Relaxed structures from a DFT study of Os on Mo's site at the 1/2⟨111⟩ screw dislocation in Mo (Im-3m)

They can include metastable forms and reference structures, such as a clean host or a free molecule. Learned potentials proposed many of the starting structures, and made any amorphous part.

The defect in the dipole's cell (Mo692Os), relaxed in PBEsol with the first 510 atoms held:
693
Lattice="26.8772 -24.396 1.3538 26.8772 24.396 -1.3538 0 0 8.1315" pbc="T T T"
Mo 27.551 21.079 -1.038
Mo 37.763 12.198 -0.619
Mo 18.612 9.994 -0.378
Mo 33.944 9.976 -0.445
Mo 33.944 14.419 -0.445
Mo 18.619 5.584 -0.28
Mo 22.465 7.778 -0.258
Mo 30.125 7.75 -0.296
Mo 26.304 9.98 -0.275
Mo 22.466 12.197 -0.3
Mo 30.128 12.197 -0.337
Mo 26.304 14.414 -0.275
Mo 22.464 16.616 -0.258
Mo 30.125 16.645 -0.294
Mo 30.104 3.303 -0.164
Mo 26.291 5.543 -0.197
Mo 26.291 18.851 -0.195
Mo 30.104 21.093 -0.162
Mo 18.591 1.157 -0.052
Mo 9.552 3.385 -0.087
Mo 22.445 3.35 -0.132
Mo 26.25 1.105 -0.048
Mo 26.25 23.29 -0.046
Mo 9.573 7.785 0.066
Mo 18.54 -3.298 0.217
Mo 14.756 -1.093 0.219
Mo 40.31 7.77 0.152
Mo 13.46 5.582 0.335
Mo 13.452 9.99 0.295
Mo 36.489 9.981 0.348
Mo 36.489 14.414 0.348
Mo 4.481 -1.073 0.375
Mo 50.574 -1.123 0.409
Mo 14.707 -5.544 0.492
Mo 8.275 1.167 0.533
Mo 17.328 7.789 0.514
Mo 32.672 7.75 0.537
Mo 32.672 12.197 0.495
Mo 32.671 16.646 0.538
Mo 4.43 3.369 0.609
Mo 21.183 9.991 0.593
Mo 28.854 9.975 0.601
Mo 25.027 12.197 0.622
Mo 21.183 14.403 0.593
Mo 28.854 14.42 0.602
Mo 10.887 -7.77 0.749
Mo 13.476 1.164 0.683
Mo 17.332 3.379 0.684
Mo 28.844 5.531 0.683
Mo 46.68 5.524 0.719
Mo 21.181 5.573 0.682
Mo 25.023 7.767 0.661
Mo 25.022 16.627 0.661
Mo 28.843 18.864 0.685
Mo 10.882 -3.336 0.824
Mo 28.804 1.088 0.845
Mo 24.998 3.333 0.777
Mo 8.274 5.585 0.841
Mo 24.997 21.062 0.779
Mo 24.946 -1.106 0.948
Mo 21.143 1.14 0.86
Mo 42.856 7.758 0.922
Mo 7.066 -5.528 0.996
Mo 17.288 -1.068 1.019
Mo 24.905 -18.852 1.096
Mo 24.905 -5.544 1.097
Mo 21.092 -3.304 1.065
Mo 12.16 3.405 1.129
Mo 12.16 7.783 1.13
Mo 39.037 9.986 1.128
Mo 32.578 -18.811 1.182
Mo 21.071 -16.646 1.194
Mo 28.732 -16.617 1.158
Mo 24.893 -14.415 1.175
Mo 21.069 -12.198 1.237
Mo 28.731 -12.198 1.2
Mo 24.893 -9.98 1.175
Mo 21.071 -7.75 1.196
Mo 28.732 -7.779 1.159
Mo 7.031 -1.067 1.238
Mo 17.253 -14.42 1.345
Mo 32.585 -14.402 1.279
Mo 17.252 -9.977 1.346
Mo 17.254 -5.528 1.26
Mo 35.217 7.758 1.334
Mo 16.033 9.992 1.327
Mo 35.216 12.198 1.302
Mo 35.217 16.638 1.335
Mo 13.438 -3.337 1.432
Mo 3.176 1.141 1.397
Mo 49.269 1.088 1.41
Mo 16.046 5.584 1.418
Mo 31.4 9.973 1.448
Mo 31.4 14.422 1.449
Mo 13.434 -12.198 1.52
Mo 13.433 -7.771 1.506
Mo 31.394 5.524 1.536
Mo 19.9 7.787 1.502
Mo 23.747 9.985 1.53
Mo 19.897 12.197 1.456
Mo 27.58 12.197 1.513
Mo 23.747 14.409 1.53
Mo 31.394 18.871 1.538
Mo 10.846 1.166 1.581
Mo 6.988 3.379 1.576
Mo 19.891 3.368 1.649
Mo 23.737 5.558 1.61
Mo 27.576 7.757 1.552
Mo 27.576 16.637 1.553
Mo 23.736 18.836 1.611
Mo 16.045 1.166 1.726
Mo 27.551 3.316 1.671
Mo 27.551 21.079 1.672
Mo 27.5 -23.273 1.845
Mo 9.613 -5.544 1.763
Mo 27.5 -1.123 1.845
Mo 23.697 1.122 1.766
Mo 23.645 -21.079 1.938
Mo 23.645 -3.317 1.94
Mo 19.838 -1.074 1.882
Mo 10.861 5.582 1.923
Mo 41.585 9.981 1.909
Mo 27.46 -18.837 2
Mo 27.46 -5.559 2.001
Mo 5.78 -3.297 2.04
Mo 9.564 -1.092 2.039
Mo 23.621 -16.638 2.058
Mo 31.297 -16.608 2.109
Mo 27.449 -14.409 2.081
Mo 23.616 -12.198 2.098
Mo 27.449 -9.986 2.081
Mo 23.62 -7.758 2.059
Mo 19.802 -5.525 2.075
Mo 15.989 -3.308 2.129
Mo 37.763 7.77 2.105
Mo 37.763 12.198 2.091
Mo 19.796 -14.423 2.162
Mo 31.3 -12.198 2.155
Mo 19.796 -9.974 2.163
Mo 1.927 -1.089 2.201
Mo 14.747 7.785 2.193
Mo 35.164 -14.403 2.285
Mo 15.981 -12.198 2.309
Mo 15.98 -7.759 2.277
Mo 51.823 1.105 2.303
Mo 5.729 1.157 2.31
Mo 14.768 3.384 2.347
Mo 18.612 9.994 2.332
Mo 33.944 9.976 2.265
Mo 33.944 14.419 2.266
Mo 47.969 3.303 2.419
Mo 18.619 5.584 2.431
Mo 30.125 7.75 2.415
Mo 26.304 9.98 2.436
Mo 22.466 12.197 2.411
Mo 30.128 12.197 2.373
Mo 26.304 14.414 2.436
Mo 30.125 16.645 2.417
Mo 12.16 -9.986 2.483
Mo 12.16 -5.555 2.483
Mo 12.159 -1.109 2.486
Mo 30.104 3.303 2.546
Mo 26.291 5.543 2.514
Mo 22.465 7.778 2.452
Mo 22.464 16.616 2.452
Mo 26.291 18.851 2.515
Mo 30.104 21.093 2.549
Mo 9.552 3.385 2.624
Mo 22.445 3.35 2.579
Mo 26.25 1.105 2.663
Mo 18.591 1.157 2.659
Mo 26.25 23.29 2.665
Mo 26.199 -21.062 2.832
Mo 8.331 -3.307 2.838
Mo 26.198 -3.333 2.834
Mo 22.392 -1.089 2.766
Mo 9.573 7.785 2.777
Mo 22.353 -18.865 2.926
Mo 30.016 -18.822 2.929
Mo 26.174 -16.628 2.949
Mo 26.174 -7.768 2.95
Mo 22.352 -5.531 2.928
Mo 18.54 -3.298 2.928
Mo 14.756 -1.093 2.93
Mo 40.31 7.77 2.862
Mo 22.342 -14.42 3.009
Mo 30.013 -14.404 3.018
Mo 26.17 -12.198 2.989
Mo 22.342 -9.975 3.01
Mo 30.013 -9.992 3.018
Mo 13.46 5.582 3.046
Mo 13.452 9.99 3.005
Mo 18.525 -16.647 3.072
Mo 33.869 -16.606 3.099
Mo 18.525 -12.198 3.116
Mo 18.525 -7.75 3.074
Mo 4.481 -1.073 3.086
Mo 50.574 -1.123 3.12
Mo 36.489 9.981 3.058
Mo 36.489 14.414 3.059
Mo 14.707 -5.544 3.203
Mo 8.275 1.167 3.243
Mo 17.328 7.789 3.224
Mo 32.672 7.75 3.247
Mo 32.672 12.197 3.205
Mo 32.671 16.646 3.249
Mo 37.745 -14.406 3.317
Mo 14.708 -9.982 3.263
Mo 4.43 3.369 3.32
Mo 21.183 9.991 3.303
Mo 28.854 9.975 3.312
Mo 25.027 12.197 3.332
Mo 21.183 14.403 3.303
Mo 28.854 14.42 3.313
Mo 13.476 1.164 3.394
Mo 17.332 3.379 3.394
Mo 28.844 5.531 3.393
Mo 46.68 5.524 3.429
Mo 21.181 5.573 3.393
Mo 25.023 7.767 3.371
Mo 25.022 16.627 3.372
Mo 28.844 18.864 3.396
Mo 10.887 -7.77 3.459
Mo 10.882 -3.336 3.535
Mo 24.998 3.333 3.488
Mo 24.997 21.062 3.489
Mo 21.143 1.14 3.571
Mo 28.804 1.088 3.556
Mo 8.274 5.585 3.552
Mo 42.856 7.758 3.633
Mo 28.753 -21.045 3.743
Mo 7.066 -5.528 3.707
Mo 17.288 -1.068 3.73
Mo 24.946 -1.106 3.658
Mo 24.905 -18.852 3.806
Mo 24.905 -5.544 3.808
Mo 21.092 -3.304 3.775
Mo 12.16 3.405 3.839
Mo 12.16 7.783 3.84
Mo 39.037 9.986 3.839
Mo 32.578 -18.811 3.893
Mo 21.071 -16.646 3.905
Mo 28.732 -16.617 3.869
Mo 24.893 -14.415 3.885
Mo 21.069 -12.198 3.948
Mo 28.731 -12.198 3.911
Mo 24.893 -9.98 3.886
Mo 21.071 -7.75 3.906
Mo 28.732 -7.779 3.869
Mo 7.031 -1.067 3.949
Mo 32.585 -14.402 3.989
Mo 17.254 -5.528 3.97
Mo 35.217 7.758 4.045
Mo 16.033 9.992 4.037
Mo 35.216 12.198 4.013
Mo 35.217 16.638 4.045
Mo 17.253 -14.42 4.055
Mo 17.253 -9.977 4.056
Mo 13.438 -3.337 4.143
Mo 3.176 1.141 4.108
Mo 49.269 1.088 4.12
Mo 16.046 5.584 4.129
Mo 13.434 -12.198 4.23
Mo 13.433 -7.771 4.217
Mo 31.394 5.524 4.246
Mo 19.9 7.787 4.213
Mo 23.747 9.985 4.24
Mo 31.4 9.973 4.158
Mo 19.897 12.197 4.166
Mo 27.58 12.197 4.223
Mo 23.747 14.409 4.24
Mo 31.4 14.422 4.159
Mo 31.394 18.871 4.248
Mo 10.846 1.166 4.292
Mo 6.988 3.379 4.286
Mo 23.737 5.558 4.321
Mo 27.576 7.757 4.262
Mo 27.576 16.637 4.264
Mo 23.736 18.836 4.321
Mo 16.045 1.166 4.437
Mo 27.551 3.316 4.381
Mo 19.891 3.368 4.359
Mo 27.551 21.079 4.383
Mo 9.613 -5.544 4.473
Mo 23.697 1.122 4.476
Mo 27.5 -23.273 4.556
Mo 23.645 -21.079 4.649
Mo 19.838 -1.074 4.593
Mo 27.5 -1.123 4.556
Mo 10.861 5.582 4.634
Mo 41.585 9.981 4.619
Mo 27.46 -18.837 4.71
Mo 27.46 -5.559 4.711
Mo 23.645 -3.317 4.651
Mo 9.564 -1.092 4.749
Mo 23.621 -16.638 4.768
Mo 31.297 -16.608 4.82
Mo 27.449 -14.409 4.792
Mo 23.616 -12.198 4.809
Mo 27.449 -9.986 4.792
Mo 23.62 -7.758 4.77
Mo 19.802 -5.525 4.785
Mo 5.78 -3.298 4.751
Mo 15.989 -3.308 4.839
Mo 37.763 7.77 4.815
Mo 37.763 12.198 4.802
Mo 19.796 -14.423 4.873
Mo 31.3 -12.198 4.865
Mo 19.796 -9.974 4.874
Mo 1.927 -1.089 4.911
Mo 14.747 7.785 4.903
Mo 35.164 -14.403 4.996
Mo 15.981 -12.198 5.019
Mo 15.98 -7.759 4.987
Mo 51.823 1.105 5.013
Mo 5.729 1.157 5.021
Mo 18.612 9.994 5.043
Mo 33.944 9.976 4.976
Mo 33.944 14.419 4.976
Mo 47.969 3.303 5.129
Mo 14.768 3.384 5.058
Mo 18.619 5.584 5.141
Mo 30.125 7.75 5.125
Mo 26.304 9.98 5.146
Mo 22.466 12.197 5.121
Mo 30.128 12.197 5.084
Mo 26.304 14.414 5.146
Mo 30.125 16.645 5.127
Mo 12.16 -9.986 5.193
Mo 12.16 -5.555 5.193
Mo 12.159 -1.109 5.196
Mo 26.291 5.543 5.224
Mo 22.465 7.778 5.163
Mo 22.464 16.616 5.163
Mo 26.291 18.851 5.226
Mo 30.104 3.303 5.257
Mo 9.552 3.385 5.334
Mo 22.445 3.35 5.289
Mo 30.104 21.093 5.259
Mo 26.25 1.105 5.373
Mo 18.591 1.157 5.369
Mo 26.25 23.29 5.375
Mo 26.199 -21.062 5.543
Mo 8.331 -3.307 5.549
Mo 26.198 -3.333 5.544
Mo 22.392 -1.089 5.476
Mo 9.573 7.785 5.487
Mo 22.353 -18.865 5.636
Mo 30.016 -18.822 5.64
Mo 22.352 -5.531 5.639
Mo 18.54 -3.298 5.638
Mo 14.756 -1.093 5.64
Mo 40.31 7.77 5.573
Mo 26.174 -16.628 5.66
Mo 22.342 -14.42 5.719
Mo 30.013 -14.404 5.729
Mo 26.17 -12.198 5.7
Mo 22.342 -9.975 5.72
Mo 30.013 -9.992 5.729
Mo 26.174 -7.768 5.661
Mo 13.452 9.99 5.716
Mo 18.525 -16.647 5.783
Mo 33.869 -16.606 5.809
Mo 18.525 -12.198 5.827
Mo 18.525 -7.75 5.785
Mo 4.481 -1.073 5.796
Mo 50.574 -1.123 5.83
Mo 13.46 5.582 5.756
Mo 36.489 9.981 5.769
Mo 36.489 14.414 5.769
Mo 14.707 -5.544 5.913
Mo 17.328 7.789 5.935
Mo 32.672 12.197 5.916
Mo 37.745 -14.406 6.027
Mo 14.708 -9.982 5.973
Mo 8.275 1.167 5.954
Mo 4.43 3.369 6.03
Mo 32.672 7.75 5.958
Mo 21.183 9.991 6.014
Mo 28.854 9.975 6.022
Mo 25.027 12.197 6.043
Mo 21.183 14.403 6.014
Mo 28.854 14.42 6.024
Mo 32.671 16.646 5.96
Mo 13.476 1.164 6.105
Mo 17.332 3.379 6.105
Mo 28.844 5.531 6.104
Mo 46.68 5.524 6.14
Mo 21.181 5.573 6.103
Mo 25.023 7.767 6.082
Mo 25.022 16.627 6.083
Mo 28.844 18.864 6.107
Mo 10.887 -7.77 6.17
Mo 10.882 -3.336 6.245
Mo 24.998 3.333 6.198
Mo 24.997 21.062 6.2
Mo 21.143 1.14 6.281
Mo 28.804 1.088 6.266
Mo 8.274 5.585 6.262
Mo 42.856 7.758 6.343
Mo 7.066 -5.528 6.417
Mo 17.288 -1.068 6.44
Mo 24.946 -1.106 6.369
Mo 28.753 -21.045 6.454
Mo 24.905 -18.852 6.517
Mo 24.905 -5.544 6.518
Mo 21.092 -3.304 6.486
Mo 39.037 9.986 6.549
Mo 32.578 -18.811 6.603
Mo 21.071 -16.646 6.615
Mo 28.732 -16.617 6.579
Mo 24.893 -14.415 6.596
Mo 28.731 -12.198 6.621
Mo 24.893 -9.98 6.596
Mo 21.071 -7.75 6.617
Mo 28.732 -7.779 6.58
Mo 12.16 3.405 6.55
Mo 12.16 7.783 6.551
Mo 32.585 -14.402 6.7
Mo 21.069 -12.198 6.658
Mo 17.254 -5.528 6.681
Mo 7.031 -1.067 6.659
Mo 16.033 9.992 6.748
Mo 35.216 12.198 6.724
Mo 17.253 -14.42 6.766
Mo 17.253 -9.977 6.767
Mo 3.176 1.141 6.819
Mo 49.269 1.088 6.83
Mo 16.046 5.584 6.839
Mo 35.217 7.758 6.756
Mo 35.217 16.638 6.756
Mo 13.434 -12.198 6.941
Mo 13.433 -7.771 6.927
Mo 13.438 -3.337 6.854
Mo 19.9 7.787 6.924
Mo 31.4 9.973 6.869
Mo 19.897 12.197 6.877
Mo 27.58 12.197 6.934
Mo 31.4 14.422 6.87
Mo 10.846 1.166 7.003
Mo 6.988 3.379 6.997
Mo 31.394 5.524 6.957
Mo 23.737 5.558 7.032
Mo 27.576 7.757 6.973
Mo 23.747 9.985 6.951
Mo 23.747 14.409 6.951
Mo 27.576 16.637 6.974
Mo 23.736 18.836 7.032
Mo 31.394 18.871 6.959
Mo 16.045 1.166 7.148
Mo 27.551 3.316 7.092
Mo 19.891 3.368 7.07
Mo 9.613 -5.544 7.184
Mo 23.697 1.122 7.187
Mo 27.5 -23.273 7.266
Mo 19.838 -1.074 7.304
Mo 27.5 -1.123 7.266
Mo 10.861 5.582 7.345
Mo 41.585 9.981 7.329
Mo 23.645 -21.079 7.359
Mo 27.46 -18.837 7.421
Mo 27.46 -5.559 7.421
Mo 23.645 -3.317 7.361
Mo 23.621 -16.638 7.479
Mo 31.297 -16.608 7.53
Mo 27.449 -14.409 7.502
Mo 23.616 -12.198 7.519
Mo 27.449 -9.986 7.502
Mo 23.62 -7.758 7.48
Mo 19.802 -5.525 7.496
Mo 5.78 -3.297 7.462
Mo 15.989 -3.308 7.55
Mo 9.564 -1.092 7.46
Mo 37.763 7.77 7.526
Mo 19.796 -14.423 7.583
Mo 31.3 -12.198 7.575
Mo 19.796 -9.974 7.584
Mo 1.927 -1.089 7.622
Mo 14.747 7.785 7.614
Mo 35.164 -14.403 7.705
Mo 15.981 -12.198 7.729
Mo 15.98 -7.759 7.698
Mo 51.823 1.105 7.724
Mo 5.729 1.157 7.732
Mo 47.969 3.303 7.84
Mo 14.768 3.384 7.769
Mo 12.16 -9.986 7.904
Mo 12.16 -5.555 7.904
Mo 12.159 -1.109 7.907
Mo 22.392 -1.089 8.187
Mo 26.199 -21.062 8.253
Mo 22.353 -18.865 8.346
Mo 22.352 -5.531 8.349
Mo 8.33 -3.307 8.26
Mo 26.198 -3.333 8.254
Mo 30.016 -18.822 8.35
Mo 26.174 -16.628 8.37
Mo 22.342 -14.42 8.429
Mo 30.013 -14.404 8.439
Mo 26.17 -12.198 8.41
Mo 22.342 -9.975 8.43
Mo 30.013 -9.992 8.439
Mo 26.174 -7.768 8.371
Mo 18.525 -16.647 8.493
Mo 33.869 -16.606 8.519
Mo 18.525 -12.198 8.537
Mo 18.525 -7.75 8.495
Mo 37.745 -14.406 8.737
Mo 14.708 -9.982 8.684
Mo 28.753 -21.045 9.164
Mo 14.742 12.197 -0.549
Mo 18.612 14.402 -0.377
Mo 44.131 5.526 -0.095
Mo 37.756 -1.182 0.082
Mo 40.312 3.335 0.078
Mo 33.885 -3.38 0.197
Mo 46.763 -3.368 0.299
Mo 42.908 -1.165 0.392
Mo 36.489 5.545 0.405
Mo 46.712 1.072 0.53
Mo 17.322 12.197 0.468
Mo 37.745 -9.995 0.607
Mo 37.729 -5.626 0.579
Mo 36.444 1.092 0.668
Mo 32.657 3.297 0.679
Mo 21.178 18.823 0.685
Mo 41.624 -7.789 0.837
Mo 42.865 3.308 0.777
Mo 32.615 -1.159 0.937
Mo 28.755 -3.35 1.029
Mo 41.628 -3.374 1.016
Mo 45.49 -5.583 1.08
Mo 39.022 1.107 1.117
Mo 39.036 5.556 1.126
Mo 32.584 -5.583 1.174
Mo 36.481 -3.394 1.236
Mo 49.319 -3.35 1.225
Mo 32.584 -9.994 1.278
Mo 45.462 -1.158 1.313
Mo 16.034 14.402 1.328
Mo 36.446 -7.796 1.427
Mo 36.455 -12.2 1.451
Mo 35.209 3.305 1.474
Mo 19.9 16.609 1.504
Mo 41.628 1.098 1.579
Mo 45.417 3.297 1.575
Mo 40.33 -9.992 1.651
Mo 40.326 -5.582 1.685
Mo 31.361 1.072 1.722
Mo 35.172 -1.166 1.848
Mo 41.583 5.543 1.849
Mo 44.203 -7.789 1.87
Mo 31.315 -3.369 1.952
Mo 31.298 -7.786 2.107
Mo 44.209 -3.377 2.055
Mo 35.157 -5.583 2.189
Mo 40.382 -1.111 2.15
Mo 48.017 -1.142 2.219
Mo 37.759 3.341 2.172
Mo 14.742 12.197 2.162
Mo 35.164 -9.991 2.286
Mo 33.942 5.528 2.349
Mo 18.612 14.402 2.334
Mo 44.163 1.068 2.384
Mo 39.037 -12.2 2.483
Mo 39.039 -7.787 2.486
Mo 39.048 -3.378 2.479
Mo 33.911 1.065 2.579
Mo 44.132 5.528 2.616
Mo 30.058 -1.141 2.745
Mo 42.913 -5.578 2.774
Mo 37.716 -1.138 2.81
Mo 40.314 3.337 2.787
Mo 30.019 -5.573 2.925
Mo 33.885 -3.378 2.903
Mo 46.76 -3.368 3.012
Mo 33.875 -12.198 3.143
Mo 33.869 -7.787 3.098
Mo 42.92 -1.165 3.105
Mo 36.489 5.544 3.115
Mo 46.714 1.071 3.241
Mo 17.322 12.197 3.179
Mo 37.745 -9.993 3.318
Mo 37.748 -5.573 3.281
Mo 36.445 1.097 3.376
Mo 32.658 3.297 3.388
Mo 21.177 18.822 3.396
Mo 41.62 -7.781 3.543
Mo 42.865 3.307 3.489
Mo 32.612 -1.158 3.646
Mo 41.636 -3.386 3.724
Mo 28.756 -3.35 3.74
Mo 45.493 -5.583 3.791
Mo 39.041 1.128 3.827
Mo 39.036 5.556 3.837
Mo 32.581 -5.582 3.884
Mo 49.318 -3.351 3.935
Mo 32.585 -9.993 3.988
Mo 36.439 -3.383 3.954
Mo 45.461 -1.158 4.027
Mo 16.033 14.404 4.037
Mo 36.455 -7.779 4.135
Mo 36.455 -12.198 4.161
Mo 35.208 3.309 4.185
Mo 19.899 16.609 4.215
Mo 41.628 1.092 4.295
Mo 45.415 3.296 4.286
Mo 40.329 -9.993 4.36
Mo 40.328 -5.573 4.404
Mo 31.36 1.072 4.433
Mo 44.205 -7.789 4.578
Mo 35.152 -1.162 4.563
Mo 41.584 5.543 4.561
Mo 31.314 -3.368 4.663
Mo 31.297 -7.786 4.818
Mo 44.189 -3.378 4.77
Mo 40.35 -1.153 4.836
Mo 35.162 -5.577 4.903
Mo 48.016 -1.142 4.929
Mo 37.761 3.338 4.883
Mo 14.742 12.196 4.872
Mo 35.163 -9.993 4.995
Mo 18.612 14.401 5.044
Mo 44.162 1.065 5.093
Mo 33.942 5.529 5.059
Mo 39.037 -12.199 5.193
Mo 39.036 -7.787 5.193
Mo 39.029 -3.376 5.229
Mo 33.91 1.069 5.289
Mo 44.132 5.527 5.326
Mo 42.918 -5.585 5.488
Mo 30.057 -1.141 5.456
Mo 37.685 -1.095 5.495
Mo 40.316 3.34 5.499
Mo 30.018 -5.573 5.635
Mo 33.866 -3.377 5.619
Mo 46.759 -3.369 5.722
Mo 33.871 -7.787 5.806
Mo 42.901 -1.169 5.82
Mo 36.49 5.544 5.826
Mo 33.875 -12.197 5.853
Mo 17.322 12.198 5.889
Mo 37.744 -9.992 6.026
Mo 37.75 -5.58 6.001
Mo 46.713 1.071 5.952
Mo 36.443 1.102 6.092
Mo 32.656 3.298 6.099
Mo 21.178 18.822 6.107
Mo 42.864 3.304 6.2
Mo 41.628 -7.798 6.251
Mo 41.598 -3.396 6.441
Mo 32.611 -1.157 6.361
Mo 45.49 -5.584 6.501
Mo 28.755 -3.35 6.45
Mo 39.057 1.109 6.535
Mo 39.036 5.556 6.549
Mo 32.584 -5.582 6.595
Mo 49.318 -3.351 6.645
Mo 32.585 -9.993 6.699
Mo 36.447 -3.372 6.66
Mo 45.458 -1.159 6.736
Mo 16.035 14.4 6.749
Mo 36.451 -7.787 6.841
Mo 36.455 -12.198 6.871
Mo 35.207 3.309 6.898
Mo 19.898 16.609 6.926
Mo 41.629 1.09 7.004
Mo 45.416 3.297 6.996
Mo 40.33 -9.996 7.07
Mo 40.346 -5.628 7.105
Mo 31.361 1.073 7.144
Mo 44.204 -7.791 7.29
Mo 35.166 -1.162 7.277
Mo 41.584 5.544 7.271
Mo 31.311 -3.368 7.375
Mo 31.298 -7.786 7.528
Mo 44.19 -3.38 7.476
Mo 35.161 -5.585 7.612
Mo 40.316 -1.187 7.558
Mo 48.016 -1.142 7.64
Mo 37.762 3.336 7.594
Mo 35.162 -9.994 7.705
Mo 44.16 1.066 7.804
Mo 33.943 5.527 7.77
Mo 39.037 -12.2 7.904
Mo 39.037 -7.795 7.905
Os 39.046 -3.506 7.923
Mo 33.913 1.067 8.001
Mo 42.913 -5.586 8.198
Mo 30.058 -1.141 8.167
Mo 30.019 -5.573 8.346
Mo 33.871 -7.789 8.517
Mo 33.875 -12.197 8.564
